Relaxed structures: Pnnm OsP2(010) on P42/mnm TiO2(110)

4 cells of OsP2(010) on 3 of TiO2(110), with [001] along [001]; the film is strained by +0.9% and −4.4% in the plane and +1.7% along its normal. The learned potential PET-MAD placed the film on the substrate, for up to three pairs of terminations. DFT then relaxed up to 6 Å on each side of the interface, with the rest of the substrate held and the rest of the film rigid, and the same atoms of each slab alone.

The interface (72 O, 32 Os, 64 P and 36 Ti atoms), relaxed in r2SCAN+rVV10:
204
Lattice="2.9574 0 0 0 19.463 0 0 0 56" pbc="T T F"
O 0.01 6.484 6.629
O 0.01 12.972 6.629
O 0.01 19.46 6.629
Ti 1.497 0.003 7.691
Ti 1.497 6.491 7.691
Ti 1.497 12.979 7.691
O 1.484 2.026 7.757
O 1.485 4.46 7.763
O 1.484 8.514 7.757
O 1.485 10.948 7.763
O 1.484 15.001 7.757
O 1.485 17.436 7.763
Ti 0.004 3.245 8.085
Ti 0.004 9.732 8.085
Ti 0.004 16.22 8.085
O 0 0.003 9.168
O 0 6.491 9.168
O 0 12.978 9.168
O 0 3.242 9.882
O 0 9.73 9.882
O 0 16.218 9.882
Ti 0.012 -0.001 11.02
Ti 0.012 6.487 11.02
Ti 0.012 12.974 11.02
O 1.478 1.298 11.129
O 1.478 5.187 11.128
O 1.478 7.786 11.129
O 1.478 11.675 11.128
O 1.478 14.273 11.129
O 1.478 18.162 11.128
Ti 1.478 3.243 11.24
Ti 1.478 9.731 11.24
Ti 1.478 16.218 11.24
O 0 3.244 12.416
O 0 9.732 12.416
O 0 16.219 12.416
O 0 0 13.12
O 0 6.488 13.12
O 0 12.975 13.12
Ti 1.479 0 14.39
O 1.479 1.974 14.39
Ti 0 3.244 14.39
O 1.479 4.514 14.39
Ti 1.479 6.488 14.39
O 1.479 8.462 14.39
Ti 0 9.732 14.39
O 1.479 11.001 14.39
Ti 1.479 12.975 14.39
O 1.479 14.949 14.39
Ti 0 16.219 14.39
O 1.479 17.489 14.39
O 0 0 15.66
O 0 6.488 15.66
O 0 12.975 15.66
O 0 3.244 16.364
O 0 9.732 16.364
O 0 16.219 16.364
Ti 0 0 17.634
O 1.479 1.27 17.634
Ti 1.479 3.244 17.634
O 1.479 5.218 17.634
Ti 0 6.488 17.634
O 1.479 7.758 17.634
Ti 1.479 9.732 17.634
O 1.479 11.705 17.634
Ti 0 12.975 17.634
O 1.479 14.245 17.634
Ti 1.479 16.219 17.634
O 1.479 18.193 17.634
O 0 3.244 18.904
O 0 9.732 18.904
O 0 16.219 18.904
O 0 0 19.608
O 0 6.488 19.608
O 0 12.975 19.608
Ti 1.476 0.01 20.849
Ti 1.477 6.465 20.843
Ti 2.944 9.716 20.823
Ti 1.473 12.969 20.81
Ti 2.945 16.221 20.809
O 1.487 1.944 20.889
Ti 0.009 3.238 20.903
O 1.487 4.534 20.884
O 1.467 8.467 20.895
O 1.466 11.001 20.918
O 1.464 14.931 20.906
O 1.465 17.476 20.887
O 2.941 12.953 22.146
O 2.952 6.551 22.189
O 2.948 19.389 22.212
O 0.042 3.244 22.813
O 2.903 16.236 22.891
O 2.911 9.676 22.96
Ti 2.91 12.965 23.953
Ti 2.929 0.006 24.079
O 1.458 1.227 24.14
O 1.47 5.262 24.128
Ti 2.94 6.485 24.062
Ti 1.432 9.74 24.127
O 1.427 14.186 24.136
Ti 1.422 16.209 24.054
Ti 1.56 3.267 24.16
O 1.429 11.694 24.18
O 1.451 7.787 24.42
O 1.443 18.123 24.416
O 0.096 3.293 25.329
O 2.876 15.843 25.466
O 2.88 9.965 25.617
P 2.758 1.044 26.818
P 2.804 6.068 26.816
P 2.826 10.86 26.958
P 2.811 15.991 27.04
Os 1.326 12.517 27.602
Os 1.228 2.772 27.691
Os 1.312 7.662 27.763
Os 1.319 17.537 27.818
P 2.739 4.458 28.346
P 2.806 14.2 28.332
P 2.793 9.31 28.475
P 2.792 19.195 28.503
P 1.29 2.118 29.819
P 1.309 11.826 29.793
P 1.293 6.949 29.86
P 1.307 16.71 29.89
Os 2.763 5.304 30.595
Os 2.782 10.179 30.61
Os 2.786 15.04 30.577
Os 2.774 0.482 30.652
P 1.289 3.663 31.379
P 1.3 8.538 31.394
P 1.303 13.386 31.358
P 1.295 18.288 31.413
P 2.776 1.228 32.818
P 2.776 6.094 32.818
P 2.776 10.96 32.818
P 2.776 15.826 32.818
Os 1.297 2.884 33.592
Os 1.297 7.75 33.592
Os 1.297 12.616 33.592
Os 1.297 17.482 33.592
P 2.778 4.542 34.366
P 2.778 9.408 34.366
P 2.778 14.274 34.366
P 2.778 19.139 34.366
P 1.3 2.109 35.816
P 1.3 6.975 35.816
P 1.3 11.841 35.816
P 1.3 16.707 35.816
Os 2.779 0.453 36.587
Os 2.779 5.318 36.587
Os 2.779 10.184 36.587
Os 2.779 15.05 36.587
P 1.298 3.662 37.365
P 1.298 8.528 37.365
P 1.298 13.394 37.365
P 1.298 18.259 37.365
P 2.776 1.228 38.809
P 2.776 6.094 38.809
P 2.776 10.96 38.809
P 2.776 15.826 38.809
Os 1.297 2.884 39.584
Os 1.297 7.75 39.584
Os 1.297 12.616 39.584
Os 1.297 17.482 39.584
P 2.778 4.542 40.357
P 2.778 9.408 40.357
P 2.778 14.274 40.357
P 2.778 19.139 40.357
P 1.3 2.109 41.808
P 1.3 6.975 41.808
P 1.3 11.841 41.808
P 1.3 16.707 41.808
Os 2.779 0.453 42.579
Os 2.779 5.318 42.579
Os 2.779 10.184 42.579
Os 2.779 15.05 42.579
P 1.298 3.662 43.356
P 1.298 8.528 43.356
P 1.298 13.394 43.356
P 1.298 18.259 43.356
P 2.777 1.233 44.807
P 2.777 6.099 44.807
P 2.777 10.965 44.807
P 2.777 15.831 44.807
Os 1.296 2.877 45.556
Os 1.296 7.743 45.556
Os 1.296 12.609 45.556
Os 1.296 17.474 45.556
P 2.779 4.525 46.35
P 2.779 9.39 46.35
P 2.779 14.256 46.35
P 2.779 19.122 46.35
P 1.296 2.083 47.814
P 1.296 6.948 47.814
P 1.296 11.814 47.814
P 1.296 16.68 47.814
Os 2.776 0.388 48.426
Os 2.776 5.254 48.426
Os 2.776 10.12 48.426
Os 2.776 14.986 48.426
P 1.293 3.634 49.404
P 1.293 8.5 49.404
P 1.293 13.366 49.404
P 1.293 18.231 49.404

The strained slab of Pnnm OsP2(010) alone (32 Os and 64 P atoms), relaxed in r2SCAN+rVV10:
96
Lattice="2.9574 0 0 0 19.463 0 0 0 35.84" pbc="T T F"
P 2.703 1.124 6.615
P 2.703 5.99 6.615
P 2.703 10.855 6.615
P 2.703 15.721 6.615
Os 1.225 2.756 7.588
Os 1.225 7.621 7.588
Os 1.225 12.487 7.588
Os 1.225 17.353 7.588
P 2.703 4.47 8.218
P 2.704 9.336 8.218
P 2.703 14.202 8.218
P 2.703 19.067 8.218
P 1.225 2.052 9.676
P 1.225 6.918 9.676
P 1.225 11.784 9.676
P 1.225 16.649 9.676
Os 2.703 0.404 10.453
Os 2.703 5.27 10.453
Os 2.703 10.136 10.453
Os 2.703 15.001 10.453
P 1.224 3.625 11.217
P 1.224 8.491 11.217
P 1.224 13.357 11.217
P 1.224 18.223 11.217
P 2.704 1.185 12.652
P 2.704 6.051 12.652
P 2.704 10.917 12.652
P 2.704 15.783 12.652
Os 1.224 2.841 13.427
Os 1.224 7.707 13.427
Os 1.224 12.573 13.427
Os 1.224 17.439 13.427
P 2.706 4.499 14.2
P 2.706 9.365 14.2
P 2.706 14.231 14.2
P 2.706 19.096 14.2
P 1.227 2.067 15.65
P 1.227 6.932 15.65
P 1.227 11.798 15.65
P 1.227 16.664 15.65
Os 2.707 0.41 16.421
Os 2.707 5.276 16.421
Os 2.707 10.141 16.421
Os 2.707 15.007 16.421
P 1.226 3.619 17.199
P 1.226 8.485 17.199
P 1.226 13.351 17.199
P 1.226 18.216 17.199
P 2.704 1.185 18.644
P 2.704 6.051 18.644
P 2.704 10.917 18.644
P 2.704 15.783 18.644
Os 1.224 2.841 19.418
Os 1.224 7.707 19.418
Os 1.224 12.573 19.418
Os 1.224 17.439 19.418
P 2.706 4.499 20.192
P 2.706 9.365 20.192
P 2.706 14.231 20.192
P 2.706 19.096 20.192
P 1.227 2.067 21.642
P 1.227 6.932 21.642
P 1.227 11.798 21.642
P 1.227 16.664 21.642
Os 2.707 0.41 22.413
Os 2.707 5.276 22.413
Os 2.707 10.141 22.413
Os 2.707 15.007 22.413
P 1.226 3.619 23.191
P 1.226 8.485 23.191
P 1.226 13.351 23.191
P 1.226 18.216 23.191
P 2.705 1.19 24.642
P 2.705 6.056 24.642
P 2.705 10.922 24.642
P 2.705 15.788 24.642
Os 1.223 2.834 25.39
Os 1.223 7.7 25.39
Os 1.223 12.566 25.39
Os 1.223 17.431 25.39
P 2.706 4.482 26.184
P 2.706 9.347 26.184
P 2.706 14.213 26.184
P 2.706 19.079 26.184
P 1.223 2.04 27.648
P 1.223 6.905 27.648
P 1.223 11.771 27.648
P 1.223 16.637 27.648
Os 2.703 0.345 28.261
Os 2.703 5.211 28.261
Os 2.703 10.077 28.261
Os 2.703 14.943 28.261
P 1.221 3.591 29.238
P 1.221 8.457 29.238
P 1.221 13.323 29.238
P 1.221 18.188 29.238
